Relaxed crystal structures

LaMoN3 (Pbcm), relaxed in r2SCAN:
{"group": "Pbcm", "cell": {"a": 5.002, "b": 10.495, "c": 5.661}, "sites": [["La", "4d", 0.9227, 0.3886, 0.25], ["Mo", "4d", 0.4804, 0.1468, 0.25], ["N", "4d", 0.1191, 0.1367, 0.25], ["N", "4d", 0.6067, 0.9893, 0.25], ["N", "4c", 0.6289, 0.25, 0]]}
